Relaxed crystal structures

OsPtBe2 (Fm-3m), relaxed in r2SCAN:
{"group": "Fm-3m", "cell": {"a": 5.609}, "sites": [["Be", "8c", 0.25, 0.25, 0.25], ["Pt", "4a", 0, 0, 0], ["Os", "4b", 0.5, 0.5, 0.5]]}

OsBe (Pm-3m), relaxed in r2SCAN:
{"group": "Pm-3m", "cell": {"a": 2.787}, "sites": [["Os", "1a", 0, 0, 0], ["Be", "1b", 0.5, 0.5, 0.5]]}

Fe8Be4Si4H (Pm), no spin, relaxed in r2SCAN:
{"group": "Pm", "cell": {"a": 5.318, "b": 5.316, "c": 5.459, "beta": 90.05}, "sites": [["Fe", "2c", 0, 0.2423, 0], ["Fe", "2c", 0.015, 0.2585, 0.4997], ["Fe", "2c", 0.4991, 0.2579, 0.5008], ["Fe", "2c", 0.5135, 0.2439, 0.0008], ["Be", "1a", 0.2568, 0, 0.7498], ["Be", "1a", 0.7581, 0, 0.2947], ["Be", "1b", 0.2572, 0.5, 0.2312], ["Be", "1b", 0.7572, 0.5, 0.7505], ["Si", "1a", 0.2565, 0, 0.2518], ["Si", "1a", 0.7586, 0, 0.7117], ["Si", "1b", 0.2562, 0.5, 0.7667], ["Si", "1b", 0.7569, 0.5, 0.2512], ["H", "1a", 0.7269, 0, 0.0221]]}

Co2BeSi (Fm-3m), relaxed in PBEsol:
{"group": "Fm-3m", "cell": {"a": 5.305}, "sites": [["Co", "8c", 0.25, 0.25, 0.25], ["Be", "4a", 0, 0, 0], ["Si", "4b", 0.5, 0.5, 0.5]]}

Rh2BeSi (P21), relaxed in r2SCAN:
{"group": "P2_1", "cell": {"a": 4.577, "b": 4.609, "c": 4.56, "beta": 89.94}, "sites": [["Rh", "2a", 0.1414, 0.145, 0.8915], ["Rh", "2a", 0.3588, 0.8608, 0.3904], ["Si", "2a", 0.8345, 0.8459, 0.6029], ["Be", "2a", 0.6542, 0.1612, 0.0864]]}

Rh2BeSi (P4/mmm), relaxed in r2SCAN:
{"group": "P4/mmm", "cell": {"a": 2.866, "c": 5.632}, "sites": [["Rh", "2h", 0.5, 0.5, 0.2497], ["Be", "1a", 0, 0, 0], ["Si", "1b", 0, 0, 0.5]]}
